Relaxed surfaces of Hf3Sc4O12 (P-1)

Miller indices refer to the conventional cell with roughly a = 6.2 Å, b = 6.2 Å, c = 6.1 Å, alpha = 99.4°, beta = 99.3°, gamma = 99.7°. A slab's termination, or an adsorbate's site, needn't be the most stable one. Unless it was free, the lattice is the bulk crystal's, which may come from another functional.

A (10-2) slab (12 Hf, 48 O and 16 Sc atoms), relaxed in r2SCAN:
76
Lattice="6.1067 0 0 -3.0466 12.4885 0 0 0 25.6352" pbc="T T F"
O 1.013 10.585 7.519
O 0.976 7.166 7.705
O -1.956 9.081 7.712
O 0.887 4.155 7.893
O -1.989 12.154 7.881
O 4.24 5.479 7.995
Hf 2.033 8.872 8.25
Sc 2.18 5.609 8.392
O -0.32 1.742 8.512
Hf 5.203 3.695 8.508
Sc -1.048 7.381 8.537
Hf -0.767 10.683 8.525
Sc 1.766 1.53 8.633
Sc 2.191 12.178 8.607
O 3.302 0.127 9.068
O 3.194 3.085 9.051
O 2.975 7.44 9.392
O 0.18 8.962 9.431
O 2.63 10.35 9.525
O 1.9 5.214 10.409
O -0.679 3.793 10.473
O -0.884 6.792 10.597
O -1.075 11.053 10.64
O 1.772 1.622 10.673
O 5.398 0.114 10.871
Hf 2.927 3.468 11.05
Sc 3.289 0.089 11.186
Sc 3.196 6.918 11.358
Hf 3.161 10.706 11.409
Sc -0.058 1.991 11.521
Sc -0.139 8.733 11.452
Hf 0.178 5.407 11.624
O 3.899 8.843 11.837
O 1.259 7.21 12.015
O 1.167 10.342 11.995
O 4.006 2.059 12.108
O 3.888 4.993 12.167
O 1.232 3.61 12.356
O -0.134 12.383 13.279
O 0.138 1.445 13.527
O 3.317 11 13.468
O -0.069 5.651 13.64
O -0.16 8.782 13.62
O 3.306 7.15 13.798
Hf 0.92 10.586 14.012
Sc 4.203 1.514 14.114
Hf 4.044 5.287 14.226
Sc 1.237 7.259 14.183
Sc -2.098 9.075 14.277
Sc 0.856 3.416 14.449
Hf 1.218 0.036 14.585
O 4.854 3.39 14.764
O 2.373 1.883 14.963
O 2.174 4.939 14.995
O 1.982 9.201 15.039
O -0.802 10.779 15.226
O 1.777 12.2 15.163
O 4.575 5.642 16.11
O 0.918 7.031 16.204
O -1.877 8.553 16.243
O 0.951 0.419 16.584
O 0.843 3.377 16.568
Sc 2.379 1.974 17.002
Sc 5.014 3.815 17.029
O 4.465 1.763 17.123
Hf 1.865 5.31 17.11
Sc 2.146 8.612 17.098
Hf 2.002 12.298 17.127
Sc -1.081 10.384 17.243
Hf -0.935 7.121 17.385
O 2.965 10.513 17.64
O 0.212 11.838 17.742
O 3.088 3.839 17.754
O 3.054 6.912 17.923
O 0.122 8.827 17.93
O 0.085 5.408 18.117

A (02-1) slab (12 Hf, 48 O and 16 Sc atoms), relaxed in r2SCAN:
76
Lattice="6.1853 0 0 3.0662 12.4113 0 0 0 25.5439" pbc="T T F"
O 6.565 4.434 7.483
O 3.396 2.745 7.65
O 0.656 0.78 7.772
O 3.573 5.935 7.877
O 3.712 10.167 7.882
O 6.456 11.682 7.953
Sc 5.725 2.61 8.239
Sc 2.284 4.433 8.432
Sc 8.605 11.661 8.356
Hf 2.564 1.167 8.509
Hf 5.573 9.871 8.512
Hf 5.502 5.823 8.565
Sc 2.847 7.809 8.583
O 5.008 7.916 8.571
O 7.57 9.332 8.967
O 7.44 6.386 9.054
O 4.684 1.166 9.323
O 1.361 2.73 9.384
O 5.031 4.076 9.487
O 8.863 11.459 10.352
O 5.287 9.994 10.459
O 2.478 0.624 10.575
O 2.887 7.806 10.621
O 2.656 4.764 10.696
O 5.336 6.347 10.813
Sc 7.908 9.695 11.01
Sc 7.529 6.227 11.153
Hf 4.546 0.655 11.275
Sc 1.699 2.605 11.401
Hf 4.551 4.454 11.398
Hf 4.682 8.27 11.471
Sc 4.4 11.634 11.567
O 3.843 2.581 11.803
O 6.56 4.147 11.949
O 6.426 1.065 11.966
O 6.731 8.294 12.086
O 7.001 11.259 12.117
O 3.447 9.776 12.307
O 1.659 6.211 13.237
O 4.29 4.727 13.427
O 4.56 7.692 13.458
O 1.799 2.51 13.578
O 4.731 11.839 13.595
O 4.382 0.994 13.741
Sc 6.891 4.352 13.977
Sc 0.34 0.97 14.143
Hf 6.609 7.717 14.073
Hf 6.74 11.533 14.146
Hf 3.679 2.92 14.269
Sc 3.762 9.759 14.39
Sc 3.383 6.291 14.534
O 5.955 9.639 14.731
O 8.635 11.222 14.848
O 2.219 8.181 14.923
O 5.747 2.951 14.969
O 6.004 5.993 15.085
O 2.428 4.527 15.192
O 6.26 11.91 16.057
O 0.678 0.845 16.16
O 3.541 2.409 16.221
O 3.851 9.6 16.49
O 3.721 6.654 16.577
Hf 5.661 2.408 17.035
Hf 5.718 6.116 17.031
O 6.283 8.071 16.973
Sc 2.258 8.177 16.961
Hf 5.789 10.163 16.979
Sc 9.007 11.554 17.112
Sc 2.686 4.325 17.188
Sc 2.499 0.965 17.305
O 4.835 4.304 17.591
O 7.579 5.819 17.662
O 7.718 10.051 17.666
O 1.383 2.795 17.772
O 4.829 0.83 17.894
O 4.726 11.553 18.061

A (2-10) slab (12 Hf, 48 O and 16 Sc atoms), relaxed in r2SCAN:
76
Lattice="6.126 0 0 2.9886 12.3799 0 0 0 27.5241" pbc="T T F"
O 5.542 4.388 8.628
O 5.515 11.54 8.61
O 2.937 6.929 8.698
O 2.578 9.694 8.738
O 2.466 2.563 8.771
O 5.568 8.059 8.842
Sc 7.529 11.307 9.331
Hf 4.66 6.187 9.354
Hf 7.574 8.067 9.406
Sc 4.578 9.932 9.406
Sc 4.346 2.912 9.589
Hf 1.325 4.096 9.582
Sc 1.836 0.808 9.654
O 6.795 6.055 10.037
O 6.334 2.444 10.13
O 3.388 4.611 10.054
O 3.875 0.727 10.238
O 6.654 9.941 10.329
O 3.367 11.725 10.325
O 4.489 6.505 11.366
O 7.852 7.962 11.39
O 4.407 9.542 11.527
O 1.559 4.116 11.655
O 1.682 1.218 11.826
O 4.313 2.814 11.835
Sc 6.691 6.189 12.101
Hf 3.603 0.889 12.316
Hf 6.357 2.715 12.299
Sc 3.632 4.755 12.309
Sc 6.523 9.484 12.295
Hf 3.743 11.391 12.346
Sc 3.478 8.019 12.473
O 5.799 11.418 12.694
O 5.572 0.624 12.901
O 8.389 10.005 12.994
O 5.642 4.687 13.06
O 2.43 6.272 13.219
O 5.833 7.74 13.208
O 3.337 1.183 14.316
O 6.74 2.651 14.305
O 3.528 4.235 14.464
O 3.77 11.297 14.53
O 3.598 8.299 14.623
O 6.359 9.885 14.83
Sc 5.692 0.904 15.051
Sc 5.538 4.168 15.215
Hf 2.813 6.208 15.225
Hf 5.567 8.034 15.208
Hf 8.416 9.911 15.178
Sc 5.636 11.819 15.229
Sc 2.479 2.734 15.423
O 4.857 6.109 15.69
O 7.488 7.705 15.699
O 1.485 4.807 15.87
O 7.752 11.761 15.997
O 1.318 0.961 16.134
O 4.681 2.418 16.158
O 2.665 9.578 17.199
O 5.505 11.362 17.195
O 5.295 8.196 17.287
O 2.836 6.479 17.395
O 2.375 2.868 17.487
O 5.782 4.312 17.47
Hf 1.719 4.827 17.942
Sc 4.824 6.011 17.935
Sc 7.334 8.115 17.87
Hf 1.596 0.856 18.118
Sc 7.581 11.371 18.118
Hf 4.51 2.736 18.171
Sc 4.63 9.996 18.193
O 3.602 0.864 18.682
O 6.233 1.994 18.826
O 6.704 6.36 18.753
O 3.455 11.608 18.786
O 3.628 4.535 18.896
O 6.643 9.762 18.914
